Relaxed structures: P-3m1 La2O3(01-11) on R-3m GeSb2Te4(0001)

4 cells of La2O3(01-11) on 7 of GeSb2Te4(0001), with [1-213] along [10-10]; the film is strained by +3.1% and −2.4% in the plane and +0.6% along its normal. The learned potential PET-MAD placed the film on the substrate, for up to three pairs of terminations. DFT then relaxed up to 6 Å on each side of the interface, with the rest of the substrate held and the rest of the film rigid, and the same atoms of each slab alone.

The strained slab of P-3m1 La2O3(01-11) alone (56 La and 84 O atoms), relaxed in r2SCAN+rVV10:
140
Lattice="0 7.3783 0 -14.9094 -3.6891 0 0 0 33.6" pbc="T T F"
O -11.585 -1.158 6.99
O -7.858 -0.237 6.989
O -4.131 0.686 6.989
O -0.404 1.609 6.99
La -13.708 -0.533 7.621
La -9.979 0.389 7.62
La -6.253 1.311 7.62
La -2.526 2.234 7.621
O -12.524 1.989 8.056
O -8.794 2.91 8.055
O -5.067 3.832 8.055
O -1.341 4.754 8.056
La -14.8 3.231 8.153
La -11.073 4.153 8.153
La -7.345 5.074 8.152
La -3.618 5.997 8.152
O -13.215 -2.557 8.818
O -9.486 -1.635 8.818
O -5.76 -0.713 8.818
O -2.033 0.21 8.818
O -13.934 -0.052 9.887
O -10.206 0.87 9.886
O -6.478 1.792 9.886
O -2.751 2.714 9.887
La -12.359 1.571 10.545
La -8.631 2.493 10.545
La -4.904 3.416 10.545
La -1.177 4.338 10.545
O -14.737 2.974 10.738
O -11.011 3.897 10.737
O -7.282 4.817 10.738
O -3.556 5.74 10.739
La -13.397 -2.122 11.101
La -9.669 -1.2 11.101
La -5.942 -0.278 11.101
La -2.215 0.645 11.101
O -11.812 -0.541 11.785
O -8.084 0.381 11.785
O -4.357 1.303 11.785
O -0.629 2.226 11.785
O -12.528 2.048 12.878
O -8.801 2.97 12.878
O -5.073 3.892 12.878
O -1.346 4.814 12.878
La -14.677 2.723 13.571
La -10.949 3.645 13.571
La -7.222 4.567 13.571
La -3.495 5.49 13.571
O -13.33 -2.349 13.819
O -9.602 -1.427 13.819
O -5.875 -0.504 13.819
O -2.148 0.418 13.819
La -11.986 -0.044 14.063
La -8.259 0.878 14.063
La -4.532 1.8 14.063
La -0.804 2.723 14.063
O -14.135 0.632 14.757
O -10.408 1.554 14.757
O -6.68 2.476 14.757
O -2.953 3.398 14.757
O -14.836 3.234 15.863
O -11.108 4.156 15.863
O -7.381 5.079 15.863
O -3.654 6.001 15.863
La -13.257 -2.546 16.556
La -9.53 -1.624 16.556
La -5.802 -0.702 16.556
La -2.075 0.22 16.556
O -11.91 -0.24 16.805
O -8.183 0.682 16.805
O -4.455 1.604 16.805
O -0.728 2.527 16.805
La -14.294 1.143 17.048
La -10.567 2.065 17.048
La -6.839 2.987 17.048
La -3.112 3.909 17.048
O -12.715 2.74 17.742
O -8.988 3.663 17.742
O -5.261 4.585 17.742
O -1.533 5.507 17.742
O -13.416 -2.035 18.849
O -9.689 -1.113 18.849
O -5.961 -0.191 18.849
O -2.234 0.732 18.849
La -11.837 -0.438 19.542
La -8.11 0.485 19.542
La -4.383 1.407 19.542
La -0.655 2.329 19.542
O -14.218 0.946 19.79
O -10.49 1.869 19.79
O -6.763 2.791 19.79
O -3.036 3.713 19.79
La -12.874 3.251 20.034
La -9.147 4.174 20.034
La -5.42 5.096 20.034
La -1.692 6.018 20.034
O -11.296 -2.529 20.727
O -7.568 -1.607 20.727
O -3.841 -0.684 20.727
O -0.113 0.238 20.727
O -12.004 0.039 21.82
O -8.277 0.961 21.82
O -4.549 1.883 21.82
O -0.822 2.805 21.82
La -14.145 0.697 22.482
La -10.418 1.619 22.482
La -6.691 2.541 22.482
La -2.963 3.464 22.482
O -12.803 2.986 22.86
O -9.075 3.909 22.86
O -5.348 4.831 22.86
O -1.621 5.753 22.86
La -11.465 -2.07 23.052
La -7.738 -1.147 23.052
La -4.011 -0.225 23.052
La -0.283 0.697 23.052
O -13.616 -1.364 23.696
O -9.888 -0.442 23.696
O -6.161 0.48 23.696
O -2.434 1.403 23.696
O -14.322 1.115 24.756
O -10.594 2.037 24.756
O -6.867 2.96 24.756
O -3.14 3.882 24.756
La -12.734 2.702 25.409
La -9.007 3.624 25.409
La -5.28 4.546 25.409
La -1.552 5.469 25.409
O -11.299 -2.498 25.517
O -7.572 -1.576 25.517
O -3.845 -0.653 25.517
O -0.117 0.269 25.517
La -13.823 -0.911 25.968
La -10.096 0.012 25.968
La -6.369 0.934 25.968
La -2.641 1.856 25.968
O -12.225 0.648 26.57
O -8.498 1.571 26.57
O -4.77 2.493 26.57
O -1.043 3.415 26.57
